Relaxed structures from a DFT study of interstitial O in amorphous InGaZnO4 of low density (4.75 g/cm³)

They can include metastable forms and reference structures, such as a clean host or a free molecule. Learned potentials proposed many of the starting structures, and made any amorphous part.

A periodic cell (Ga24In24O97Zn24), relaxed in r2SCAN:
169
Lattice="13.9141 0 0 0 13.9141 0 0 0 13.9141" pbc="T T T"
O 12.033 2.242 0.052
O 6.204 9.025 0.126
O 2.058 8.392 0.177
Zn 2.316 10.331 0.216
O 3.588 5.771 0.317
O 10.986 8.78 0.301
Zn 4.827 1.453 0.401
O 6.853 1.576 0.508
In 7.262 7.22 0.525
O 6.667 12.32 0.569
O 4.077 13.621 0.574
In 11.027 10.918 0.674
O 0.291 5.377 0.895
In 13.13 8.448 0.854
O 8.929 10.738 1.047
O 13.052 10.499 1.19
Zn 9.322 4.853 1.277
O 11.262 4.395 1.44
O 1.259 7.974 1.356
Zn 2.074 6.129 1.469
O 4.877 3.171 1.57
Ga 5.181 12.579 1.596
O 8.929 6.669 1.71
Zn 5.342 8.999 1.815
O 11.116 0.515 2.036
Zn 10.337 7.905 2.044
Zn 6.703 2.663 2.108
O 2.094 10.907 2.101
Zn 12.768 5.495 2.161
In 11.6 2.508 2.375
O 6.242 7.29 2.418
O 12.211 7.409 2.433
O 8.013 4.156 2.534
O 4.969 10.918 2.647
O 10.777 11.703 2.726
In 0.173 11.175 2.847
O 3.839 8.454 2.854
Ga 9.109 10.846 2.863
Zn 4.115 4.041 3.077
O 2.851 5.565 3.163
Zn 7.56 6.05 3.193
O 9.667 9.178 3.337
Ga 3.258 10.127 3.301
Ga 11.581 13.204 3.33
O 5.614 13.393 3.251
O 13.356 2.443 3.441
O 13.461 13.058 3.354
O 7.032 2.019 3.918
O 10.131 2.628 3.944
O 12.519 5.198 4.048
In 4.688 6.942 3.987
O 7.885 11.485 4.038
Ga 6.072 11.758 3.991
Ga 8.414 3.262 4.117
O 5.632 5.083 4.218
Zn 12.6 7.115 4.429
O 3.92 2.803 4.588
O 0.696 7.258 4.647
O 13.801 10.157 4.611
In 5.33 1.196 4.744
Ga 1.821 5.802 4.717
O 8.483 6.7 4.719
In 13.641 0.8 4.787
Ga 13.255 3.755 4.829
O 11.64 0.08 4.989
O 2.712 9.838 5.005
In 9.527 8.358 5.201
O 1.063 4.248 5.274
Ga 1.116 8.93 5.253
O 5.462 11.023 5.554
O 8.226 4.139 5.689
O 3.367 6.148 5.7
O 11.469 7.941 5.72
O 1.435 1.098 5.768
In 10.702 1.771 5.771
Zn 2.227 2.79 5.822
O 4.295 13.684 5.764
O 5.742 7.475 5.869
O 12.578 2.551 6.048
In 4.688 4.33 5.983
Zn 8.345 11.455 5.985
Zn 13.832 11.398 6.219
In 7.352 6.064 6.284
O 8.184 9.495 6.341
O 1.569 12.177 6.478
In 5.991 9.35 6.745
Ga 5.321 12.529 6.731
Zn 2.56 13.795 6.742
O 5.729 2.058 6.802
O 9.785 12.332 6.84
O 7.095 12.838 6.792
O 9.067 1.485 6.919
O 1.105 9.037 7.101
In 7.535 2.94 7.192
Zn 3.946 7.218 7.177
Zn 12.043 8.909 7.21
In 2.707 10.606 7.246
O 12.435 10.807 7.231
O 3.311 3.476 7.308
O 6.106 4.828 7.484
O 4.072 9.085 7.588
O 8.572 6.801 7.873
O 4.188 11.925 8.019
In 8.619 13.655 7.989
Ga 4.364 2.227 8.125
Zn 8.54 8.759 8.268
O 3.43 0.709 8.44
In 10.905 11.498 8.369
O 10.329 9.351 8.521
O 8.625 3.732 8.739
O 6.789 9.474 8.7
Ga 0.684 9.093 8.925
O 4.074 6.629 8.975
O 12.885 8.47 8.972
Ga 8.621 5.536 9.185
O 1.539 10.745 9.162
O 7.739 0.801 9.598
O 5.169 2.973 9.65
O 9.771 12.797 9.578
In 5.253 5.14 9.663
O 6.19 12.247 9.735
In 4.257 13.231 9.699
Zn 3.61 8.171 9.956
Ga 11.512 9.147 9.994
Ga 5.918 10.438 9.967
Zn 8.151 2.572 10.111
O 7.131 5.752 10.274
O 1.629 8.243 10.252
O 11.615 10.917 10.39
O 4.129 10.04 10.451
O 9.755 5.315 10.633
Ga 2.406 10.835 10.774
Ga 7.102 13.449 10.789
O 3.009 12.555 11.194
O 5.476 0.393 11.26
Ga 5.48 2.257 11.34
Zn 11.296 6.096 11.313
O 11.02 7.958 11.269
In 10.076 11.949 11.437
O 7.218 3.026 11.702
O 4.56 5.15 11.68
O 6.414 10.051 11.702
In 8.126 5.316 12.054
O 1.568 6.275 12.137
O 3.853 8.014 12.054
Ga 1.281 8.272 12.116
O 8.064 12.624 12.1
O 1.55 10.155 12.259
O 9.352 10.186 12.322
O 12.37 5.048 12.485
Ga 3.378 6.29 12.478
Ga 4.88 9.454 12.554
Ga 9.952 8.505 12.668
O 4.449 2.551 12.788
O 8.624 7.274 12.824
O 13.496 7.739 12.84
Zn 3.845 12.668 12.87
Ga 0.034 5.909 13.088
O 11.2 12.445 13.174
O 9.227 0.906 13.276
Zn 8.219 2.518 13.329
O 9.504 4.067 13.332
In 7.548 10.766 13.329
Ga 11.382 3.873 13.525
O 4.109 10.833 13.541
In 5.006 4.354 13.682
O 6.876 5.271 13.751
In 11.085 0.436 13.878
Zn 7.729 13.777 13.883

A periodic cell (Ga24In24O97Zn24), relaxed in HSE06:
169
Lattice="13.9141 0 0 0 13.9141 0 0 0 13.9141" pbc="T T T"
O 12.048 2.228 0.004
O 6.226 9.024 0.136
O 2.014 8.378 0.163
Zn 2.302 10.309 0.212
O 3.557 5.744 0.308
O 10.976 8.813 0.291
Zn 4.815 1.463 0.398
O 6.846 1.574 0.511
In 7.26 7.209 0.518
O 6.654 12.312 0.559
O 4.079 13.618 0.58
In 11.043 10.937 0.679
O 0.263 5.353 0.888
In 13.114 8.448 0.858
O 8.946 10.801 1.031
O 13.049 10.488 1.216
Zn 9.33 4.843 1.275
O 1.241 7.945 1.309
O 11.262 4.349 1.434
Zn 2.046 6.085 1.47
O 4.87 3.185 1.563
Ga 5.189 12.592 1.606
O 8.932 6.662 1.692
Zn 5.387 9.012 1.845
O 11.167 0.513 2.013
Zn 10.323 7.925 2.023
Zn 6.693 2.671 2.105
O 2.09 10.886 2.105
Zn 12.739 5.489 2.159
In 11.607 2.493 2.381
O 6.259 7.285 2.413
O 12.194 7.404 2.416
O 8.022 4.15 2.535
O 4.978 10.931 2.659
O 10.79 11.717 2.727
Ga 9.116 10.877 2.849
O 3.877 8.462 2.879
In 0.186 11.178 2.852
Zn 4.102 4.042 3.082
O 2.827 5.561 3.171
Zn 7.585 6.056 3.189
O 9.635 9.194 3.312
Ga 3.269 10.127 3.302
Ga 11.608 13.21 3.321
O 5.62 13.399 3.255
O 13.483 13.059 3.355
O 13.351 2.455 3.451
O 7.025 2.019 3.916
O 10.131 2.6 3.94
In 4.705 6.946 3.996
O 7.899 11.509 4.034
Ga 6.086 11.775 3.995
Ga 8.418 3.246 4.108
O 12.517 5.203 4.053
O 5.606 5.086 4.215
Zn 12.596 7.117 4.434
O 3.927 2.808 4.601
O 13.811 10.171 4.611
Ga 1.822 5.816 4.73
O 8.485 6.706 4.729
O 0.695 7.27 4.67
In 13.657 0.814 4.771
In 5.332 1.215 4.76
Ga 13.254 3.769 4.842
O 11.667 0.1 4.971
O 2.702 9.863 4.994
In 9.513 8.375 5.17
O 1.058 4.265 5.288
Ga 1.124 8.944 5.259
O 5.509 11.041 5.565
O 8.226 4.136 5.67
O 3.374 6.162 5.698
O 11.445 7.968 5.699
O 1.437 1.099 5.76
In 10.716 1.77 5.767
Zn 2.22 2.8 5.833
O 4.326 13.691 5.771
O 5.765 7.482 5.862
In 4.682 4.347 5.983
Zn 8.35 11.469 5.996
O 12.57 2.567 6.05
Zn 13.835 11.391 6.231
In 7.36 6.064 6.286
O 8.195 9.498 6.333
O 1.57 12.173 6.514
In 6.005 9.354 6.737
Ga 5.342 12.537 6.748
Zn 2.571 13.791 6.736
O 5.747 2.058 6.815
O 7.115 12.837 6.843
O 9.092 1.49 6.922
O 9.802 12.328 6.862
O 1.12 9.042 7.106
In 7.549 2.942 7.169
Zn 3.954 7.235 7.181
Zn 12.012 8.912 7.215
O 3.325 3.48 7.303
In 2.71 10.614 7.269
O 12.439 10.805 7.251
O 6.108 4.834 7.459
O 4.087 9.108 7.537
O 8.553 6.789 7.887
O 4.18 11.952 8.015
In 8.661 13.662 7.996
Ga 4.376 2.238 8.127
Zn 8.538 8.754 8.264
O 3.445 0.721 8.447
In 10.925 11.501 8.386
O 10.325 9.36 8.532
O 8.604 3.723 8.732
O 6.788 9.489 8.692
Ga 0.68 9.081 8.922
O 4.087 6.636 8.976
O 12.88 8.463 8.969
Ga 8.597 5.518 9.187
O 1.54 10.723 9.173
O 7.765 0.773 9.601
O 9.829 12.817 9.587
O 5.159 2.995 9.652
In 5.238 5.145 9.68
In 4.241 13.236 9.704
O 6.152 12.235 9.765
Zn 3.589 8.139 10.003
Ga 11.51 9.139 9.994
Ga 5.902 10.424 9.972
Zn 8.168 2.546 10.104
O 7.118 5.73 10.284
O 1.605 8.225 10.26
O 4.117 10.017 10.44
O 11.612 10.902 10.402
O 9.737 5.306 10.628
Ga 2.406 10.821 10.78
Ga 7.087 13.439 10.784
O 5.476 0.408 11.23
O 3.01 12.541 11.196
Ga 5.482 2.263 11.331
Zn 11.29 6.084 11.284
O 11.013 7.951 11.266
In 10.081 11.944 11.436
O 7.226 3.008 11.688
O 4.519 5.145 11.675
O 6.401 10.052 11.71
In 8.127 5.321 12.055
O 1.54 6.277 12.14
O 3.885 7.991 12.067
Ga 1.232 8.268 12.116
O 8.068 12.63 12.091
O 1.533 10.142 12.251
O 9.332 10.184 12.299
O 12.356 5.038 12.475
Ga 3.347 6.286 12.483
Ga 4.891 9.436 12.576
Ga 9.946 8.513 12.658
O 4.458 2.558 12.78
O 8.63 7.271 12.829
O 13.466 7.725 12.856
Zn 3.826 12.645 12.887
Ga 0.012 5.894 13.088
O 11.208 12.445 13.169
O 9.24 0.897 13.322
Zn 8.217 2.499 13.314
O 9.501 4.062 13.329
In 7.553 10.778 13.317
Ga 11.378 3.852 13.509
O 4.091 10.808 13.536
In 4.987 4.359 13.671
O 6.849 5.285 13.72
In 11.108 0.435 13.859
Zn 7.732 13.774 13.902

A periodic cell (Ga24In24O97Zn24, charge -1, net moment 1 μB), relaxed in r2SCAN:
169
Lattice="13.9141 0 0 0 13.9141 0 0 0 13.9141" pbc="T T T"
O 12.026 2.175 0.041
Zn 7.728 13.721 0.059
O 3.392 5.599 0.175
O 11.005 8.847 0.233
Zn 4.788 1.38 0.332
Zn 2.219 9.839 0.324
O 6.785 1.54 0.541
In 7.269 7.173 0.475
O 6.508 12.34 0.486
O 3.984 13.563 0.614
In 13.273 8.421 0.747
In 11.146 10.957 0.685
O 0.263 5.583 0.899
O 7.081 9.287 0.871
O 1.431 8.227 0.98
O 9.077 11.307 0.972
O 13.135 10.494 1.142
Zn 9.307 4.802 1.221
O 11.263 4.337 1.418
Zn 2.108 6.447 1.371
O 4.803 3.149 1.558
O 8.982 6.62 1.662
Zn 5.383 8.855 1.697
Ga 5.141 12.599 1.665
Zn 10.348 7.927 1.931
O 11.179 0.421 2.036
Zn 6.63 2.679 2.115
Zn 12.704 5.526 2.116
O 2.148 10.873 2.131
In 11.595 2.442 2.34
O 12.228 7.474 2.34
O 6.187 7.013 2.375
O 8.019 4.105 2.503
O 4.976 10.949 2.68
Ga 9.132 10.95 2.775
In 0.233 11.187 2.808
Zn 3.782 3.927 2.928
O 3.927 8.434 2.867
O 10.919 11.584 2.86
O 2.828 5.596 3.05
Zn 7.652 6.03 3.145
O 9.502 9.197 3.142
Ga 3.335 10.108 3.306
O 5.635 13.399 3.3
O 13.353 2.456 3.416
O 13.518 13.053 3.407
Ga 11.634 13.153 3.379
O 6.997 2.034 3.924
O 10.121 2.558 3.891
O 12.503 5.259 4.016
In 4.772 6.861 3.963
O 7.92 11.521 4.025
Ga 6.098 11.728 4.004
Ga 8.416 3.237 4.092
Zn 12.589 7.198 4.335
O 3.874 2.813 4.518
O 5.875 5.135 4.503
Ga 1.821 5.82 4.629
O 0.703 7.279 4.583
O 13.819 10.162 4.563
In 5.299 1.185 4.724
O 8.522 6.696 4.691
In 13.643 0.833 4.789
Ga 13.227 3.799 4.773
O 11.661 0.096 5.009
In 9.451 8.438 5.05
O 2.764 9.823 5.015
O 1.06 4.261 5.187
Ga 1.146 8.945 5.187
O 3.379 6.094 5.612
O 11.411 8.058 5.568
O 5.477 11.024 5.588
O 8.369 4.086 5.692
O 1.424 1.107 5.801
In 10.691 1.795 5.754
Zn 2.184 2.811 5.816
O 4.278 13.691 5.8
O 5.726 7.525 5.901
O 12.561 2.608 6.012
In 4.689 4.259 5.976
Zn 8.336 11.452 5.989
In 7.311 5.999 6.176
Zn 13.831 11.374 6.161
O 8.15 9.496 6.326
O 1.554 12.173 6.521
O 5.709 2.047 6.762
In 5.963 9.367 6.822
O 9.789 12.307 6.843
Ga 5.311 12.533 6.76
Zn 2.54 13.787 6.774
O 9.071 1.448 6.912
O 7.09 12.808 6.862
O 1.064 9.101 7.023
In 7.538 2.917 7.148
Zn 4.02 7.155 7.082
Zn 11.945 8.933 7.126
In 2.698 10.594 7.246
O 12.454 10.809 7.232
O 3.305 3.408 7.293
O 6.136 4.761 7.483
O 4.012 9.022 7.664
O 8.527 6.735 7.822
O 4.192 11.882 8.046
In 8.651 13.633 8.007
Ga 4.361 2.157 8.119
Zn 8.52 8.674 8.215
In 10.923 11.491 8.371
O 3.434 0.643 8.488
O 10.284 9.347 8.475
O 8.611 3.664 8.732
Ga 0.591 9.094 8.811
O 6.786 9.418 8.772
O 4.071 6.524 8.874
O 12.807 8.44 8.867
Ga 8.612 5.481 9.139
O 1.544 10.671 9.202
O 7.707 0.722 9.599
O 5.172 2.925 9.619
In 5.292 5.089 9.591
O 9.848 12.823 9.588
Zn 3.503 8.143 9.663
In 4.218 13.141 9.777
Ga 11.465 9.095 9.94
O 6.125 12.118 9.89
O 1.539 8.04 9.955
Zn 8.117 2.502 10.088
Ga 5.944 10.303 10.129
O 7.142 5.715 10.254
O 11.599 10.854 10.373
O 4.109 9.841 10.531
O 9.763 5.257 10.579
Ga 2.362 10.704 10.845
Ga 7.057 13.406 10.824
O 5.442 0.384 11.23
O 10.995 7.925 11.232
Ga 5.454 2.242 11.325
Zn 11.267 6.065 11.307
O 3.022 12.384 11.294
In 10.076 11.904 11.437
O 4.591 5.089 11.609
O 7.208 2.957 11.685
Ga 1.288 8.047 11.797
O 1.42 5.988 11.913
O 6.296 9.881 11.89
In 8.144 5.254 12.02
O 3.31 7.859 12.007
O 8.077 12.611 12.105
O 1.474 9.888 12.238
Ga 3.218 6.039 12.308
O 9.271 10.144 12.256
O 12.318 4.979 12.471
Ga 4.627 9.186 12.476
Ga 9.932 8.497 12.636
O 13.541 7.661 12.701
O 4.44 2.554 12.781
O 8.677 7.189 12.795
Ga 13.902 5.832 13.037
Zn 3.743 12.375 13.055
O 11.311 12.426 13.09
O 9.494 3.982 13.297
O 9.194 0.881 13.41
Zn 8.148 2.475 13.352
In 7.551 10.783 13.364
Ga 11.353 3.796 13.505
O 3.923 10.516 13.594
In 5.012 4.369 13.682
O 6.932 5.149 13.74
O 5.338 8.01 13.781
In 11.073 0.365 13.876

A periodic cell (Ga24In24O97Zn24, charge -1, net moment 1 μB), relaxed in HSE06:
169
Lattice="13.9141 0 0 0 13.9141 0 0 0 13.9141" pbc="T T T"
O 12.038 2.169 0.001
Zn 7.733 13.72 0.069
O 3.384 5.593 0.156
O 11 8.862 0.227
Zn 4.787 1.395 0.329
Zn 2.201 9.825 0.332
O 6.789 1.54 0.54
In 7.275 7.159 0.474
O 6.524 12.329 0.508
O 4 13.564 0.618
In 11.146 10.963 0.684
In 13.27 8.427 0.752
O 7.057 9.258 0.825
O 0.256 5.545 0.882
O 1.415 8.212 0.992
O 9.083 11.279 0.972
Zn 9.324 4.801 1.226
O 13.123 10.487 1.164
O 11.271 4.308 1.41
Zn 2.084 6.412 1.361
O 4.802 3.165 1.546
O 8.985 6.619 1.659
Zn 5.386 8.825 1.712
Ga 5.155 12.611 1.676
Zn 10.345 7.944 1.925
O 11.209 0.437 2.014
Zn 6.628 2.687 2.109
Zn 12.7 5.522 2.11
O 2.139 10.858 2.144
In 11.604 2.439 2.343
O 12.228 7.466 2.326
O 6.187 6.998 2.371
O 8.033 4.099 2.504
O 4.969 10.975 2.701
Ga 9.14 10.957 2.777
In 0.236 11.192 2.81
O 10.915 11.615 2.843
Zn 3.764 3.915 2.922
O 3.956 8.446 2.915
O 2.811 5.587 3.054
Zn 7.662 6.027 3.145
O 9.522 9.211 3.16
Ga 3.343 10.12 3.318
O 5.643 13.409 3.311
O 13.35 2.465 3.421
O 13.532 13.063 3.383
Ga 11.651 13.169 3.357
O 6.991 2.035 3.921
O 10.126 2.539 3.891
O 12.51 5.258 4.014
In 4.791 6.865 3.98
O 7.927 11.527 4.025
Ga 6.106 11.741 4.012
Ga 8.422 3.221 4.086
Zn 12.588 7.193 4.34
O 3.888 2.817 4.523
O 5.873 5.148 4.518
Ga 1.827 5.83 4.636
O 0.709 7.29 4.609
O 13.832 10.183 4.566
In 5.303 1.195 4.734
O 8.504 6.709 4.701
In 13.66 0.84 4.763
Ga 13.23 3.807 4.783
O 11.688 0.111 4.987
In 9.445 8.436 5.05
O 2.755 9.85 5.019
O 1.059 4.274 5.195
Ga 1.15 8.962 5.194
O 3.39 6.099 5.607
O 11.397 8.059 5.569
O 5.513 11.039 5.605
In 10.708 1.789 5.749
O 8.363 4.081 5.677
O 1.425 1.107 5.782
Zn 2.18 2.818 5.823
O 4.304 13.701 5.811
O 5.736 7.535 5.909
O 12.556 2.62 6.012
In 4.694 4.264 5.976
Zn 8.336 11.46 6
In 7.309 5.997 6.179
Zn 13.832 11.362 6.189
O 8.158 9.494 6.325
O 1.55 12.172 6.559
O 5.726 2.055 6.769
In 5.965 9.372 6.822
Ga 5.326 12.541 6.776
Zn 2.545 13.787 6.768
O 9.097 1.452 6.913
O 9.796 12.302 6.864
O 7.102 12.813 6.897
O 1.063 9.119 7.028
In 7.554 2.917 7.133
Zn 4.028 7.165 7.082
Zn 11.923 8.93 7.139
O 3.32 3.409 7.284
In 2.698 10.603 7.268
O 12.444 10.804 7.25
O 6.136 4.765 7.473
O 4.015 9.038 7.651
O 8.513 6.725 7.83
O 4.184 11.905 8.046
In 8.681 13.639 8.01
Ga 4.372 2.166 8.12
Zn 8.514 8.67 8.216
In 10.927 11.488 8.389
O 3.446 0.655 8.493
O 10.277 9.348 8.492
O 8.599 3.655 8.724
Ga 0.585 9.088 8.811
O 6.777 9.432 8.767
O 4.088 6.531 8.873
O 12.802 8.438 8.876
Ga 8.597 5.465 9.137
O 1.539 10.658 9.212
O 7.734 0.701 9.602
O 5.165 2.942 9.618
In 5.289 5.094 9.595
O 9.873 12.826 9.597
Zn 3.486 8.134 9.67
In 4.202 13.151 9.783
Ga 11.462 9.092 9.947
O 6.096 12.117 9.904
O 1.525 8.034 9.957
Zn 8.146 2.48 10.085
Ga 5.93 10.304 10.128
O 7.138 5.695 10.259
O 11.587 10.846 10.385
O 4.097 9.835 10.532
O 9.75 5.25 10.573
Ga 7.049 13.398 10.815
Ga 2.352 10.704 10.852
O 5.445 0.396 11.201
O 10.996 7.921 11.238
Ga 5.463 2.247 11.313
Zn 11.266 6.056 11.276
O 3.011 12.386 11.291
In 10.071 11.901 11.441
O 4.569 5.092 11.597
O 7.219 2.942 11.671
Ga 1.278 8.045 11.797
O 1.405 5.986 11.905
O 6.279 9.895 11.89
In 8.147 5.26 12.02
O 3.298 7.859 12.015
O 8.069 12.609 12.098
O 1.458 9.883 12.233
O 9.258 10.143 12.247
Ga 3.2 6.037 12.296
O 12.31 4.975 12.46
Ga 4.615 9.194 12.471
Ga 9.929 8.501 12.634
O 13.545 7.655 12.721
O 4.453 2.561 12.768
O 8.684 7.183 12.799
Ga 13.893 5.823 13.029
Zn 3.709 12.372 13.068
O 11.298 12.428 13.095
Zn 8.155 2.459 13.335
O 9.495 3.984 13.298
O 9.208 0.872 13.422
In 7.549 10.779 13.364
Ga 11.354 3.786 13.49
O 3.895 10.51 13.585
In 4.999 4.375 13.664
O 6.91 5.16 13.711
O 5.352 8.014 13.766
In 11.089 0.373 13.858

A periodic cell (Ga24In24O97Zn24, charge -2), relaxed in r2SCAN:
169
Lattice="13.9141 0 0 0 13.9141 0 0 0 13.9141" pbc="T T T"
O 12.034 2.175 0.052
Zn 7.769 13.674 0.061
O 3.29 5.472 0.16
O 11.011 8.874 0.235
Zn 4.815 1.394 0.331
Zn 2.225 9.791 0.316
In 7.25 7.271 0.418
O 6.468 12.349 0.464
O 6.814 1.513 0.566
O 3.986 13.58 0.613
In 13.265 8.424 0.744
In 11.151 10.988 0.687
O 0.232 5.559 0.904
O 1.417 8.198 0.995
O 9.104 11.48 0.958
O 7.218 9.33 1.052
O 13.138 10.499 1.135
Zn 9.243 4.819 1.151
O 11.226 4.338 1.416
Zn 2.088 6.412 1.362
O 4.844 3.169 1.573
O 8.979 6.639 1.614
Zn 5.396 8.799 1.569
Ga 5.152 12.658 1.691
Zn 10.332 7.938 1.916
O 11.172 0.428 2.045
Zn 6.661 2.674 2.126
Zn 12.663 5.528 2.112
O 2.138 10.853 2.109
In 11.583 2.452 2.343
O 6.159 6.923 2.341
O 12.217 7.477 2.338
O 8.036 4.114 2.506
Ga 9.094 10.941 2.721
O 4.939 11.039 2.705
O 3.984 8.463 2.84
In 0.237 11.189 2.799
Zn 3.82 3.95 2.934
O 10.915 11.574 2.869
O 2.831 5.601 3.052
Zn 7.686 6.075 3.093
O 9.548 9.221 3.143
Ga 3.357 10.118 3.279
O 5.684 13.45 3.319
O 13.348 2.461 3.414
Ga 11.624 13.144 3.378
O 13.514 13.056 3.398
O 10.128 2.568 3.906
In 4.796 6.879 3.944
O 7.014 2.066 3.957
O 12.498 5.264 4.021
O 7.92 11.519 4.014
Ga 6.1 11.748 4.008
Ga 8.432 3.274 4.101
Zn 12.587 7.208 4.329
O 3.876 2.828 4.527
O 5.862 5.136 4.538
Ga 1.824 5.83 4.625
O 0.701 7.287 4.589
O 13.819 10.171 4.558
In 5.311 1.209 4.739
O 8.521 6.714 4.672
In 13.64 0.833 4.778
Ga 13.227 3.803 4.772
O 11.661 0.095 5.008
In 9.451 8.457 5.04
O 2.768 9.834 4.99
O 1.061 4.268 5.187
Ga 1.157 8.959 5.173
O 3.373 6.117 5.613
O 11.409 8.061 5.57
O 5.487 11.043 5.596
O 8.394 4.11 5.708
O 1.419 1.105 5.798
In 10.691 1.791 5.76
Zn 2.189 2.807 5.795
O 4.275 13.709 5.802
O 5.736 7.545 5.899
O 12.562 2.61 6.013
In 4.663 4.29 6
Zn 8.342 11.47 5.972
In 7.304 6.007 6.155
Zn 13.838 11.37 6.163
O 8.159 9.512 6.329
O 1.554 12.179 6.537
O 5.715 2.034 6.787
In 5.976 9.386 6.832
O 9.784 12.32 6.849
Ga 5.311 12.55 6.761
Zn 2.541 13.795 6.784
O 9.074 1.457 6.925
O 7.091 12.823 6.861
O 1.058 9.135 7.011
In 7.536 2.931 7.142
Zn 4.023 7.19 7.07
Zn 11.942 8.956 7.116
O 12.441 10.834 7.225
O 3.295 3.395 7.297
In 2.71 10.604 7.252
O 6.138 4.764 7.489
O 4.025 9.043 7.648
O 8.521 6.738 7.81
O 4.191 11.907 8.047
In 8.644 13.64 8.018
Ga 4.36 2.154 8.13
Zn 8.519 8.675 8.216
In 10.913 11.502 8.381
O 3.424 0.645 8.509
O 10.282 9.354 8.473
O 8.606 3.664 8.734
O 4.067 6.517 8.85
Ga 0.6 9.105 8.805
O 6.797 9.428 8.788
O 12.807 8.469 8.852
Ga 8.606 5.485 9.129
O 1.579 10.658 9.222
O 7.693 0.712 9.61
O 5.162 2.933 9.627
In 5.289 5.096 9.598
O 9.846 12.837 9.598
Zn 3.484 8.086 9.72
In 4.214 13.136 9.798
O 1.503 7.999 9.926
Ga 11.467 9.107 9.936
O 6.111 12.098 9.929
Zn 8.113 2.493 10.082
O 7.142 5.724 10.248
Ga 5.951 10.277 10.178
O 11.58 10.864 10.379
O 4.126 9.786 10.534
O 9.764 5.269 10.562
Ga 7.044 13.399 10.847
Ga 2.41 10.665 10.871
O 5.436 0.4 11.232
O 11.016 7.94 11.235
Ga 5.454 2.26 11.336
Zn 11.254 6.075 11.317
O 3.069 12.343 11.334
In 10.052 11.913 11.456
O 4.594 5.097 11.612
O 7.215 2.959 11.679
Ga 1.265 8.018 11.772
O 1.387 5.938 11.892
O 3.249 7.813 11.948
O 6.309 9.835 11.931
In 8.145 5.257 12.013
O 8.065 12.598 12.117
O 1.462 9.858 12.23
Ga 3.189 6.005 12.317
O 9.27 10.156 12.295
O 12.3 4.972 12.469
Ga 4.668 9.039 12.526
Ga 9.945 8.511 12.636
O 13.535 7.64 12.706
O 4.479 2.595 12.808
O 8.709 7.187 12.766
Ga 13.893 5.808 13.04
Zn 3.825 12.298 13.099
O 11.345 12.439 13.071
Zn 8.139 2.455 13.346
O 9.496 3.958 13.264
O 9.206 0.873 13.379
Ga 11.345 3.789 13.51
In 7.538 10.721 13.464
O 3.939 10.425 13.594
In 5.046 4.433 13.711
O 5.284 7.801 13.725
O 6.992 5.141 13.76
In 11.075 0.365 13.883
